Relaxed surfaces of CuInTeS (I212121)

Miller indices refer to the conventional cell with roughly a = 5.9 Å, b = 5.9 Å, c = 11.9 Å. A slab's termination, or an adsorbate's site, needn't be the most stable one. Unless it was free, the lattice is the bulk crystal's, which may come from another functional.

A (011) slab (6 Cu, 6 In, 6 S and 6 Te atoms), relaxed in r2SCAN+rVV10 with the first 10 atoms held:
24
Lattice="5.8337 0 0 2.9168 6.5543 0 0 0 29.8367" pbc="T T F"
Te 4.375 1.44 12.144
Cu 2.917 3.566 12.431
S 4.256 5.261 13.227
Cu 5.834 0.402 14.022
Te 1.458 2.528 14.309
In 5.834 4.713 15.15
S 4.495 0.03 15.857
In 2.917 1.901 16.564
Te 4.375 4.085 17.405
Cu 2.917 6.212 17.692
S 4.521 2.924 7.936
Cu 3.028 1.468 8.341
Te 4.235 6.391 8.91
Cu 3.07 3.916 9.251
In 5.831 2.109 9.858
S 7.304 3.995 10.729
In 5.709 5.916 11.246
S 1.363 1.328 18.486
Cu 5.873 3.027 19.246
Te 7.245 5.223 19.596
In 2.86 0.899 20.525
S 4.584 2.6 21.075
In 3.483 4.765 21.331
Te 1.557 0.195 22.855

A (012) slab (10 Cu, 10 In, 10 S and 10 Te atoms), relaxed in r2SCAN+rVV10:
40
Lattice="5.8337 0 0 0 16.6093 0 0 0 23.0796" pbc="T T F"
Te 1.642 8.467 7.026
Te 1.41 16.387 7.074
S 1.523 4.382 7.343
S 1.341 12.654 7.391
Cu 0.591 10.613 7.807
In 0.488 2.234 7.88
In 0.252 6.426 8.023
Cu 0.201 14.393 8.153
Te 4.277 10.144 9.127
Cu 2.805 4.491 9.248
In 2.841 12.516 9.292
Cu 2.515 8.153 9.472
In 2.805 16.447 9.506
Te 4.201 2.287 9.603
S 4.137 6.34 9.552
S 4.389 14.531 9.61
Te 1.399 4.065 11.377
Cu 5.787 14.734 11.431
S 1.252 0.024 11.54
S 1.448 8.328 11.54
In 5.676 10.308 11.469
Cu 5.787 1.922 11.649
In 5.676 6.349 11.611
Te 1.399 12.591 11.702
S 4.389 2.126 13.469
S 4.137 10.316 13.528
Te 4.201 14.37 13.477
In 2.805 0.209 13.573
Cu 2.515 8.503 13.608
In 2.841 4.14 13.788
Cu 2.805 12.165 13.832
Te 4.277 6.512 13.953
Cu 0.201 2.263 14.927
In 0.252 10.23 15.057
In 0.488 14.422 15.199
Cu 0.591 6.044 15.272
S 1.341 4.003 15.689
S 1.523 12.275 15.736
Te 1.41 0.269 16.005
Te 1.642 8.189 16.053

A (011) slab (12 Cu, 12 In, 12 S and 12 Te atoms), relaxed in r2SCAN+rVV10:
48
Lattice="5.8337 0 0 0 13.1085 0 0 0 30.1236" pbc="T T F"
S 1.482 9.484 7.214
Te 4.547 6.45 7.966
Te 1.387 12.791 7.954
Cu 0.191 10.57 8.575
In 2.892 8.572 8.893
Cu 2.875 5.052 9.006
In 0.467 1.867 9.329
S 4.392 10.364 10.006
S 1.389 4.055 10.156
In 2.817 12.271 10.316
In 5.58 6.004 10.512
Te 4.273 1.43 11.167
Te 1.531 7.949 11.304
Cu 0.099 10.062 11.682
Cu 2.955 3.585 11.793
S 1.314 11.872 12.353
S 4.208 5.323 12.518
Cu 5.735 0.435 13.089
Cu 2.849 7.008 13.314
Te 1.412 2.498 13.558
Te 4.416 9.061 13.557
In 2.882 11.254 14.249
In 0.03 4.759 14.359
S 4.476 0.006 14.965
S 1.559 6.608 15.159
In 2.947 1.855 15.765
In 5.799 8.468 15.875
Te 4.329 4.116 16.566
Te 1.499 10.662 16.567
Cu 5.766 12.715 16.809
Cu 2.818 6.179 17.035
S 1.291 1.291 17.605
S 4.231 7.85 17.77
Cu 0.038 3.029 18.331
Cu 3.016 9.661 18.441
Te 4.448 11.773 18.819
Te 1.356 5.184 18.957
In 2.663 0.61 19.612
In 5.734 7.451 19.807
S 4.305 2.559 19.967
S 1.475 9.358 20.118
In 3.384 4.747 20.795
Cu 5.792 1.562 21.117
In 5.809 11.15 21.23
Cu 3.108 9.153 21.549
Te 1.63 0.164 22.157
Te 4.304 6.931 22.169
S 4.399 10.238 22.91

A (101) slab (6 Cu, 6 In, 6 S and 6 Te atoms), relaxed in r2SCAN+rVV10 with the first 10 atoms held:
24
Lattice="5.8889 0 0 -2.9444 6.5419 0 0 0 29.3226" pbc="T T F"
S 0 0.617 11.709
Cu 1.472 5.526 12.392
Te 2.684 3.291 12.908
Cu 1.472 1.055 13.424
S 0 5.965 14.106
In -1.472 4.049 14.915
Te 0.261 1.99 15.519
In 1.472 6.473 16.122
S 2.944 4.557 16.931
Cu 1.472 2.925 17.613
Te 3.055 5.984 7.135
Cu 4.32 0.914 8.063
Cu 2.113 4.166 8.585
S 2.853 2.1 9.076
In 1.263 0.108 9.555
Te 0.242 4.716 10.228
In 4.511 2.586 10.962
Te 2.719 0.671 18.148
Cu -1.692 5.133 18.792
S -0.142 3.421 19.182
In 4.519 1.384 20.161
In 1.863 3.79 20.557
Te -2.565 6.009 21.089
S 2.865 2.028 21.845

A (110) slab (6 Cu, 6 In, 6 S and 6 Te atoms), relaxed in r2SCAN+rVV10 with the first 8 atoms held:
24
Lattice="7.174 0 0 -2.3851 6.7659 0 0 0 24.9694" pbc="T T F"
Te 0.7 0.989 11.314
In 5.285 0.055 11.498
Cu 0.345 3.552 11.498
Te 2.88 4.07 11.681
S -0.659 4.136 13.485
Cu 4.421 3.182 13.57
In -0.519 6.679 13.57
S 4.217 0.89 13.655
Te 0.58 0.616 7.064
Te 3.061 4.357 7.082
In 0.828 3.079 8.053
Cu 3.196 6.688 8.085
Cu -0.49 6.745 9.206
S 4.079 0.825 9.423
In 4.296 3.381 9.373
S -0.572 4.418 9.595
Te 3.128 4.42 15.49
In 0.59 3.392 15.556
Cu 5.023 0.265 15.704
Te 0.468 0.66 15.856
In 4.574 2.879 17.239
Cu -0.058 6.34 17.229
S -0.498 4.166 17.663
S 4.217 0.563 17.791

A (001) slab (12 Cu, 12 In, 12 S and 12 Te atoms), relaxed in r2SCAN+rVV10:
48
Lattice="5.8337 0 0 0 11.7778 0 0 0 31.9069" pbc="T T F"
Te 0.811 6.14 7.236
Te 4.932 8.395 7.204
In 3.937 2.366 8.729
In 2.874 7.295 8.809
Cu 0.113 4.729 9.232
Cu 5.576 9.775 9.209
S 4.55 11.643 9.897
S 1.328 2.993 9.974
S 1.455 8.792 10.243
S 4.312 5.849 10.286
Cu 5.794 1.447 11.037
Cu 5.77 7.37 11.312
In 3.012 10.423 11.436
In 2.687 4.348 11.58
Te 1.397 0.298 12.949
Te 4.357 2.638 12.958
Te 1.363 6.171 13.124
Te 4.326 8.611 13.064
In 5.733 4.384 14.619
In 0.007 10.327 14.591
Cu 2.849 1.487 14.746
Cu 2.909 7.35 14.826
S 4.205 0.018 15.908
S 1.529 2.944 15.953
S 4.205 5.87 15.999
S 1.56 8.833 15.953
Cu 2.909 10.317 17.081
Cu 2.849 4.402 17.161
In 5.733 1.505 17.288
In 0.007 7.34 17.316
Te 4.326 9.056 18.843
Te 1.363 11.496 18.783
Te 4.357 3.25 18.949
Te 1.397 5.591 18.958
In 2.687 1.541 20.327
In 3.012 7.244 20.471
Cu 5.77 10.297 20.595
Cu 5.794 4.442 20.87
S 4.312 0.04 21.621
S 1.455 8.875 21.664
S 1.328 2.896 21.933
S 4.55 6.024 22.01
Cu 0.113 1.16 22.674
Cu 5.576 7.891 22.697
In 2.874 10.372 23.098
In 3.937 3.523 23.178
Te 4.932 9.271 24.702
Te 0.811 11.527 24.671

A (102) slab (10 Cu, 10 In, 10 S and 10 Te atoms), relaxed in r2SCAN+rVV10:
40
Lattice="5.8889 0 0 0 16.5312 0 0 0 23.0386" pbc="T T F"
Te 2.801 5.21 7
Te 3.098 13.428 7.019
S 2.942 8.912 7.356
S 2.925 0.903 7.467
Cu 2.118 2.923 7.772
In 2.049 11.032 7.949
Cu 1.632 7.237 8.035
In 1.849 15.42 8.435
Cu 4.261 9.169 9.184
In 4.165 5.317 9.344
S 5.712 7.347 9.345
In 4.455 1.129 9.427
Te 5.606 11.415 9.387
Te 0.23 3.283 9.451
Cu 4.073 13.605 9.466
S 5.589 15.377 9.641
Cu 1.392 15.281 11.243
In 1.296 7.199 11.354
S 2.84 13.477 11.426
Te 2.613 1.06 11.519
Te 3.085 9.326 11.519
S 2.84 5.175 11.613
In 1.296 11.453 11.685
Cu 1.392 3.371 11.795
S 5.589 3.275 13.398
In 4.455 0.992 13.611
Cu 4.073 5.047 13.573
Te 0.23 15.369 13.587
Te 5.606 7.237 13.651
S 5.712 11.305 13.694
In 4.165 13.335 13.694
Cu 4.261 9.483 13.854
In 1.849 3.232 14.603
Cu 1.632 11.415 15.004
In 2.049 7.62 15.089
Cu 2.118 15.729 15.266
S 2.925 1.217 15.571
S 2.942 9.74 15.682
Te 3.098 5.224 16.019
Te 2.801 13.442 16.038
